Relaxed structures from a DFT study of Ga on Si's site at the 30° Shockley partial in Si (Fd-3m)

They can include metastable forms and reference structures, such as a clean host or a free molecule. Learned potentials proposed many of the starting structures, and made any amorphous part.

The defect in the dipole's cell (GaSi575, net moment 1 μB), relaxed in r2SCAN:
576
Lattice="20.5541 -18.8822 0.9265 19.5229 18.8822 -0.7957 0 0 15.3992" pbc="T T T"
Si 11.99 9.031 -0.322
Si 27.568 9.823 -0.26
Si 16.499 5.889 -0.153
Si 25.385 6.669 -0.171
Si 25.362 9.018 -0.182
Si 14.23 9.813 -0.207
Si 14.252 12.182 -0.188
Si 16.551 3.532 -0.085
Si 23.229 3.529 -0.067
Si 23.174 5.882 -0.123
Si 18.725 6.668 -0.124
Si 18.705 9.026 -0.141
Si 20.929 9.807 -0.135
Si 20.937 12.165 -0.109
Si 23.157 12.949 -0.133
Si 16.494 12.96 -0.123
Si 23.192 15.306 -0.069
Si 21.02 2.74 -0.044
Si 16.551 15.323 -0.049
Si 18.795 16.109 -0.024
Si 12.379 -0.411 0.141
Si 18.915 -0.398 0.083
Si 14.551 0.389 0.069
Si 21.119 0.386 0.064
Si 12.422 -2.779 0.267
Si 25.76 -2.748 0.254
Si 28.077 -6.675 0.401
Si 10.288 -6.036 0.438
Si 10.283 -3.728 0.437
Si 30.316 -3.475 0.438
Si 30.305 -5.855 0.499
Si 8.047 -6.727 0.557
Si 5.876 -2.773 0.67
Si 32.568 -2.749 0.779
Si 5.953 -0.392 0.846
Si 3.788 0.41 0.937
Si 39.546 -0.405 1.063
Si 37.352 0.398 1.116
Si 4.064 2.764 1.161
Si 6.332 3.53 1.241
Ga 32.798 -0.393 1.255
Si 6.376 5.894 1.318
Si 33.118 3.592 1.442
Si 33.136 5.933 1.489
Si 8.625 6.647 1.517
Si 28.703 6.715 1.617
Si 28.688 9.053 1.636
Si 10.874 9.842 1.577
Si 9.186 -0.625 1.716
Si 10.95 2.694 1.679
Si 30.906 2.857 1.676
Si 13.135 5.881 1.678
Si 26.507 5.893 1.743
Si 15.355 9.032 1.732
Si 13.173 3.517 1.761
Si 26.553 3.54 1.796
Si 19.843 5.881 1.81
Si 15.366 6.669 1.756
Si 22.061 6.663 1.802
Si 22.037 9.017 1.787
Si 17.587 9.813 1.779
Si 24.254 9.799 1.751
Si 24.253 12.148 1.774
Si 17.602 12.174 1.805
Si 19.833 12.955 1.824
Si 24.48 0.388 1.945
Si 17.68 2.744 1.863
Si 24.353 2.743 1.857
Si 19.898 3.526 1.87
Si 19.883 15.314 1.895
Si 22.11 16.107 1.879
Si 15.597 -0.4 2.042
Si 22.274 -0.4 1.98
Si 28.817 -0.373 1.967
Si 11.246 0.368 2.037
Si 17.802 0.391 2.005
Si 17.963 -16.114 2.099
Si 20.188 -15.319 2.077
Si 20.179 -3.535 2.114
Si 15.725 -2.754 2.13
Si 22.396 -2.754 2.119
Si 20.241 -12.961 2.153
Si 15.821 -12.16 2.209
Si 22.47 -12.178 2.168
Si 15.823 -9.81 2.234
Si 22.487 -9.819 2.198
Si 18.038 -9.027 2.195
Si 24.718 -9.041 2.244
Si 18.016 -6.673 2.182
Si 24.708 -6.679 2.223
Si 13.57 -5.907 2.245
Si 20.233 -5.89 2.171
Si 13.527 -3.553 2.194
Si 26.904 -3.528 2.22
Si 26.938 -5.892 2.299
Si 9.169 -2.884 2.328
Si 29.125 -2.703 2.294
Si 30.87 0.604 2.316
Si 29.199 -9.853 2.401
Si 11.388 -9.067 2.353
Si 11.375 -6.729 2.374
Si 31.446 -6.658 2.457
Si 6.942 -5.957 2.5
Si 6.96 -3.618 2.545
Si 33.694 -5.896 2.654
Si 33.725 -3.527 2.706
Si 7.256 0.366 2.695
Si 35.994 -2.762 2.803
Si 2.717 -0.406 2.854
Si 0.526 0.4 2.907
Si 36.27 -0.407 3.036
Si 34.112 0.419 3.146
Si 7.477 2.706 3.149
Si 34.208 2.777 3.336
Si 32.029 6.714 3.431
Si 9.748 3.433 3.535
Si 9.752 5.824 3.476
Si 11.991 9.03 3.529
Si 29.795 3.719 3.558
Si 29.788 6.027 3.557
Si 11.987 6.649 3.576
Si 14.229 9.815 3.645
Si 27.582 9.809 3.588
Si 14.318 2.736 3.728
Si 27.657 2.765 3.724
Si 16.494 5.885 3.698
Si 23.183 5.881 3.725
Si 18.72 6.667 3.726
Si 25.395 6.672 3.675
Si 18.704 9.025 3.706
Si 25.368 9.023 3.666
Si 20.929 9.808 3.713
Si 14.248 12.185 3.665
Si 20.943 12.166 3.738
Si 16.489 12.96 3.731
Si 23.166 12.951 3.714
Si 21.028 2.742 3.804
Si 16.544 3.526 3.767
Si 23.237 3.527 3.78
Si 16.538 15.322 3.803
Si 23.214 15.309 3.776
Si 18.781 16.108 3.832
Si 18.956 -0.396 3.921
Si 25.513 -0.401 3.926
Si 14.439 0.386 3.95
Si 21.161 0.388 3.902
Si 27.682 0.397 3.859
Si 21.276 -16.115 3.996
Si 16.886 -15.303 4.047
Si 23.518 -15.321 4.019
Si 19.057 -2.75 4.029
Si 12.226 -0.429 4.047
Si 16.923 -12.951 4.117
Si 23.577 -12.961 4.096
Si 19.141 -12.167 4.087
Si 19.148 -9.812 4.117
Si 21.371 -9.031 4.12
Si 21.35 -6.675 4.105
Si 16.903 -5.892 4.108
Si 23.575 -5.898 4.132
Si 16.849 -3.539 4.054
Si 23.524 -3.542 4.068
Si 12.415 -2.775 4.124
Si 25.743 -2.748 4.107
Si 25.818 -12.186 4.16
Si 12.509 -9.837 4.25
Si 25.844 -9.819 4.182
Si 14.714 -9.03 4.168
Si 14.693 -6.681 4.159
Si 28.092 -6.658 4.25
Si 28.084 -9.038 4.298
Si 10.245 -5.916 4.295
Si 30.33 -5.834 4.345
Si 10.225 -3.555 4.3
Si 30.343 -3.444 4.281
Si 8.045 -6.727 4.408
Si 5.918 -2.792 4.511
Si 32.627 -2.717 4.638
Si 6.133 -0.43 4.633
Si 3.926 0.392 4.74
Si 30.921 0.62 4.749
Si 32.985 -0.388 5.031
Si 39.494 -0.406 4.951
Si 37.299 0.398 5.015
Si 4.084 2.756 5
Si 6.347 3.521 5.074
Si 6.386 5.889 5.159
Si 33.132 3.625 5.269
Si 33.139 5.958 5.338
Si 30.931 2.872 5.394
Si 8.631 6.647 5.362
Si 10.874 9.845 5.426
Si 10.922 2.68 5.544
Si 13.126 5.869 5.531
Si 28.697 6.724 5.517
Si 28.687 9.059 5.512
Si 13.158 3.501 5.615
Si 26.544 3.545 5.646
Si 26.5 5.898 5.601
Si 15.36 6.66 5.606
Si 22.063 6.663 5.648
Si 15.354 9.025 5.579
Si 22.037 9.016 5.634
Si 17.587 9.807 5.627
Si 24.253 9.796 5.601
Si 24.249 12.145 5.628
Si 28.977 -0.356 5.711
Si 17.685 2.745 5.709
Si 24.346 2.745 5.716
Si 19.901 3.527 5.716
Si 19.845 5.882 5.657
Si 17.607 12.168 5.65
Si 19.838 12.953 5.669
Si 19.892 15.311 5.736
Si 22.121 16.107 5.719
Si 15.632 -0.401 5.847
Si 17.829 0.392 5.826
Si 24.436 0.39 5.845
Si 20.182 -15.317 5.934
Si 22.242 -0.402 5.862
Si 17.955 -16.116 5.959
Si 20.237 -12.959 6.006
Si 22.467 -12.173 6.021
Si 22.488 -9.813 6.048
Si 18.039 -9.024 6.047
Si 18.014 -6.671 6.036
Si 20.231 -5.89 6.024
Si 13.533 -3.557 6.042
Si 20.175 -3.536 5.968
Si 15.731 -2.755 5.971
Si 22.391 -2.754 5.974
Si 11.091 0.348 5.987
Si 15.827 -12.152 6.055
Si 15.824 -9.804 6.085
Si 24.721 -9.033 6.095
Si 24.715 -6.67 6.072
Si 13.576 -5.909 6.088
Si 26.949 -5.879 6.146
Si 26.917 -3.511 6.065
Si 29.153 -2.69 6.133
Si 29.201 -9.852 6.249
Si 11.388 -9.069 6.179
Si 11.379 -6.732 6.175
Si 31.443 -6.654 6.311
Si 9.143 -2.875 6.306
Si 6.936 -5.96 6.355
Si 6.943 -3.623 6.423
Si 33.689 -5.893 6.509
Si 33.724 -3.522 6.585
Si 7.094 0.394 6.647
Si 35.988 -2.761 6.665
Si 2.781 -0.406 6.65
Si 0.588 0.4 6.716
Si 36.15 -0.397 6.926
Si 9.143 -0.622 6.959
Si 33.939 0.421 7.045
Si 7.449 2.724 7.019
Si 34.158 2.782 7.176
Si 9.746 5.83 7.329
Si 32.029 6.721 7.283
Si 9.733 3.442 7.391
Si 29.852 3.551 7.395
Si 29.83 5.91 7.399
Si 11.984 6.65 7.426
Si 11.991 9.03 7.377
Si 27.567 9.825 7.441
Si 16.5 5.887 7.546
Si 25.384 6.67 7.529
Si 25.362 9.019 7.518
Si 14.231 9.811 7.491
Si 14.256 12.18 7.508
Si 27.844 0.418 7.648
Si 14.331 2.736 7.574
Si 27.662 2.765 7.566
Si 16.551 3.531 7.614
Si 23.228 3.53 7.633
Si 23.173 5.883 7.578
Si 18.725 6.668 7.575
Si 18.705 9.025 7.557
Si 20.93 9.806 7.563
Si 20.938 12.164 7.589
Si 23.158 12.948 7.565
Si 16.498 12.955 7.576
Si 16.556 15.315 7.648
Si 23.193 15.305 7.63
Si 25.633 -0.395 7.74
Si 21.019 2.741 7.656
Si 18.8 16.107 7.675
Si 21.291 -16.115 7.839
Si 12.38 -0.412 7.841
Si 18.913 -0.397 7.785
Si 14.552 0.389 7.768
Si 21.117 0.387 7.767
Si 16.86 -15.318 7.901
Si 23.531 -15.323 7.859
Si 23.583 -12.963 7.939
Si 19.132 -12.174 7.939
Si 16.84 -3.537 7.907
Si 23.532 -3.535 7.915
Si 19.048 -2.751 7.881
Si 16.91 -12.96 7.968
Si 25.825 -12.192 8.004
Si 19.146 -9.816 7.967
Si 25.846 -9.823 8.029
Si 14.708 -9.032 8.02
Si 21.37 -9.032 7.97
Si 14.682 -6.683 8.012
Si 21.355 -6.674 7.954
Si 16.893 -5.891 7.96
Si 23.581 -5.893 7.981
Si 12.422 -2.78 7.967
Si 25.758 -2.746 7.954
Si 12.493 -9.816 8.103
Si 28.084 -9.04 8.146
Si 28.088 -6.659 8.1
Si 10.288 -6.036 8.138
Si 10.284 -3.728 8.136
Si 30.327 -3.443 8.141
Si 30.323 -5.834 8.199
Si 8.047 -6.726 8.257
Si 5.877 -2.774 8.368
Si 32.598 -2.715 8.516
Si 5.956 -0.393 8.543
Si 3.793 0.41 8.634
Si 39.556 -0.408 8.759
Si 37.365 0.396 8.81
Si 4.066 2.764 8.86
Si 6.334 3.531 8.94
Si 32.819 -0.376 8.977
Si 6.378 5.895 9.017
Si 33.117 3.607 9.142
Si 33.134 5.946 9.188
Si 8.626 6.648 9.216
Si 28.701 6.718 9.32
Si 28.688 9.056 9.338
Si 10.875 9.841 9.275
Si 9.186 -0.625 9.415
Si 10.95 2.693 9.379
Si 30.908 2.872 9.364
Si 13.135 5.879 9.377
Si 26.506 5.895 9.444
Si 15.357 9.027 9.428
Si 13.173 3.516 9.46
Si 26.552 3.542 9.497
Si 19.842 5.882 9.51
Si 15.367 6.666 9.454
Si 22.06 6.664 9.503
Si 22.037 9.018 9.487
Si 17.588 9.81 9.478
Si 24.253 9.799 9.452
Si 24.252 12.148 9.474
Si 17.605 12.17 9.505
Si 19.835 12.953 9.523
Si 24.479 0.39 9.648
Si 17.68 2.744 9.563
Si 24.352 2.744 9.558
Si 19.898 3.527 9.57
Si 19.886 15.31 9.594
Si 22.112 16.106 9.578
Si 15.596 -0.4 9.743
Si 22.273 -0.4 9.682
Si 28.832 -0.377 9.653
Si 11.246 0.367 9.737
Si 17.801 0.391 9.707
Si 17.966 -16.117 9.797
Si 20.19 -15.319 9.777
Si 20.178 -3.535 9.814
Si 15.725 -2.754 9.83
Si 22.395 -2.753 9.819
Si 20.241 -12.962 9.852
Si 15.822 -12.158 9.909
Si 22.47 -12.178 9.867
Si 15.823 -9.809 9.934
Si 22.487 -9.818 9.897
Si 18.038 -9.026 9.895
Si 24.719 -9.04 9.943
Si 18.016 -6.673 9.881
Si 24.709 -6.677 9.922
Si 13.57 -5.906 9.946
Si 20.233 -5.89 9.871
Si 13.527 -3.552 9.894
Si 26.903 -3.526 9.919
Si 26.94 -5.89 9.999
Si 9.169 -2.885 10.028
Si 29.127 -2.705 10
Si 30.895 0.611 9.974
Si 29.2 -9.851 10.099
Si 11.387 -9.064 10.055
Si 11.375 -6.726 10.075
Si 31.449 -6.658 10.158
Si 6.941 -5.957 10.201
Si 6.96 -3.618 10.245
Si 33.699 -5.905 10.351
Si 33.743 -3.54 10.425
Si 7.256 0.365 10.395
Si 36.012 -2.773 10.506
Si 2.725 -0.407 10.55
Si 0.538 0.399 10.601
Si 36.295 -0.419 10.727
Si 34.128 0.379 10.816
Si 7.477 2.705 10.848
Si 34.201 2.759 11.015
Si 32.029 6.715 11.132
Si 9.747 3.432 11.234
Si 9.752 5.824 11.175
Si 11.991 9.028 11.228
Si 29.798 3.711 11.259
Si 29.79 6.021 11.255
Si 11.987 6.648 11.275
Si 14.231 9.807 11.34
Si 27.582 9.81 11.29
Si 14.317 2.737 11.428
Si 27.657 2.766 11.424
Si 16.493 5.885 11.398
Si 23.183 5.882 11.425
Si 18.72 6.667 11.427
Si 25.394 6.673 11.377
Si 18.704 9.025 11.407
Si 25.368 9.023 11.366
Si 20.929 9.808 11.413
Si 14.252 12.173 11.36
Si 20.943 12.166 11.439
Si 16.492 12.954 11.431
Si 23.166 12.951 11.414
Si 21.028 2.742 11.504
Si 16.543 3.526 11.467
Si 23.237 3.528 11.481
Si 16.543 15.315 11.512
Si 23.214 15.309 11.476
Si 18.785 16.105 11.531
Si 18.956 -0.395 11.622
Si 25.529 -0.4 11.62
Si 14.438 0.386 11.65
Si 21.161 0.389 11.603
Si 27.704 0.398 11.555
Si 21.278 -16.115 11.694
Si 16.884 -15.317 11.746
Si 23.519 -15.321 11.718
Si 19.057 -2.75 11.729
Si 12.225 -0.429 11.747
Si 16.919 -12.96 11.815
Si 23.577 -12.962 11.795
Si 19.137 -12.173 11.786
Si 19.146 -9.815 11.816
Si 21.369 -9.033 11.819
Si 21.35 -6.676 11.804
Si 16.903 -5.892 11.807
Si 23.575 -5.898 11.831
Si 16.849 -3.539 11.754
Si 23.524 -3.541 11.766
Si 12.415 -2.775 11.824
Si 25.744 -2.748 11.807
Si 25.819 -12.187 11.859
Si 25.844 -9.82 11.881
Si 14.714 -9.03 11.868
Si 14.693 -6.68 11.859
Si 28.092 -6.66 11.95
Si 12.509 -9.835 11.951
Si 28.084 -9.04 11.997
Si 10.244 -5.915 11.996
Si 30.33 -5.841 12.045
Si 10.224 -3.554 12.001
Si 30.346 -3.452 11.985
Si 8.045 -6.726 12.109
Si 5.917 -2.792 12.211
Si 32.633 -2.733 12.347
Si 6.133 -0.43 12.334
Si 3.925 0.391 12.441
Si 30.95 0.602 12.432
Si 39.507 -0.409 12.641
Si 33.014 -0.404 12.718
Si 37.321 0.394 12.707
Si 4.083 2.755 12.7
Si 6.346 3.519 12.774
Si 6.385 5.887 12.858
Si 33.138 3.607 12.963
Si 33.142 5.945 13.033
Si 30.939 2.854 13.09
Si 8.63 6.644 13.061
Si 10.872 9.84 13.125
Si 10.922 2.68 13.244
Si 13.126 5.87 13.231
Si 28.7 6.718 13.217
Si 28.688 9.055 13.21
Si 13.158 3.502 13.315
Si 26.546 3.544 13.348
Si 26.502 5.897 13.3
Si 15.36 6.661 13.307
Si 22.062 6.663 13.348
Si 15.353 9.026 13.28
Si 22.036 9.017 13.335
Si 17.587 9.807 13.329
Si 24.252 9.796 13.301
Si 24.248 12.145 13.328
Si 28.997 -0.364 13.408
Si 17.684 2.746 13.409
Si 24.348 2.744 13.415
Si 19.901 3.528 13.416
Si 19.844 5.883 13.357
Si 17.606 12.168 13.354
Si 19.837 12.953 13.371
Si 19.892 15.312 13.438
Si 22.121 16.108 13.419
Si 15.631 -0.4 13.547
Si 17.828 0.393 13.526
Si 24.446 0.389 13.54
Si 20.184 -15.318 13.633
Si 22.249 -0.402 13.559
Si 17.959 -16.118 13.657
Si 20.238 -12.96 13.705
Si 22.466 -12.174 13.719
Si 22.487 -9.814 13.747
Si 18.039 -9.026 13.746
Si 18.014 -6.673 13.735
Si 20.231 -5.891 13.723
Si 13.533 -3.557 13.742
Si 20.176 -3.536 13.667
Si 15.73 -2.755 13.671
Si 22.392 -2.755 13.673
Si 11.089 0.348 13.687
Si 15.827 -12.157 13.754
Si 15.824 -9.807 13.784
Si 24.72 -9.035 13.794
Si 24.714 -6.672 13.77
Si 13.576 -5.91 13.788
Si 26.947 -5.883 13.845
Si 26.916 -3.514 13.763
Si 29.153 -2.701 13.836
Si 29.199 -9.856 13.948
Si 11.389 -9.07 13.88
Si 11.379 -6.733 13.875
Si 31.441 -6.661 14.012
Si 9.143 -2.874 14.006
Si 6.935 -5.959 14.056
Si 6.942 -3.622 14.124
Si 33.692 -5.912 14.199
Si 33.724 -3.552 14.29
Si 7.092 0.394 14.348
Si 35.983 -2.761 14.364
Si 2.778 -0.405 14.353
Si 0.584 0.398 14.417
Si 36.169 -0.394 14.605
Si 9.141 -0.621 14.66
Si 33.976 0.416 14.721
Si 7.448 2.724 14.719
Si 34.172 2.773 14.871
Si 9.745 5.83 15.029
Si 32.033 6.71 14.981
Si 9.732 3.442 15.091
Si 29.859 3.536 15.099
Si 29.835 5.898 15.097
Si 11.983 6.651 15.127
Si 27.856 0.416 15.347
Si 14.331 2.737 15.274
Si 27.665 2.762 15.265
Si 25.641 -0.397 15.437
Si 21.289 -16.116 15.538
Si 16.863 -15.313 15.597
Si 23.528 -15.325 15.559
Si 23.58 -12.966 15.638
Si 19.134 -12.171 15.638
Si 16.84 -3.537 15.606
Si 23.534 -3.535 15.614
Si 19.049 -2.751 15.58
Si 16.914 -12.957 15.668
Si 25.821 -12.198 15.704
Si 19.148 -9.814 15.667
Si 25.84 -9.83 15.729
Si 14.708 -9.035 15.719
Si 21.371 -9.031 15.67
Si 14.682 -6.684 15.711
Si 21.356 -6.673 15.654
Si 16.893 -5.892 15.659
Si 23.582 -5.893 15.681
Si 12.495 -9.824 15.801
Si 28.076 -9.051 15.846
